Relaxed point defects in TbThPd (P42/mcm)

Each is one defect in a periodic cell, named by the atoms that it adds and removes. Nearby atoms may have rearranged, and its site needn't be the most stable one. Unless it was free, the lattice is the bulk crystal's, which may come from another functional.

One interstitial H atom (HPd4Tb4Th4), relaxed in r2SCAN with the lattice free:
13
Lattice="0.0335 0.0335 5.9862 7.209 -0.0072 0.0458 -0.0072 7.209 0.0458" pbc="T T T"
Tb 1.262 1.257 0.052
Pd 3.664 0.045 1.495
Pd 0.049 3.66 1.495
Tb 6.094 1.266 3.018
Th 2.474 2.469 3.032
Th 4.879 4.874 2.984
Tb 1.271 6.09 3.018
H 6.425 6.421 3.759
Pd 3.619 0.069 4.504
Pd 0.073 3.615 4.504
Tb 6.096 6.092 5.939
Th 4.873 2.47 5.991
Th 2.475 4.869 5.991
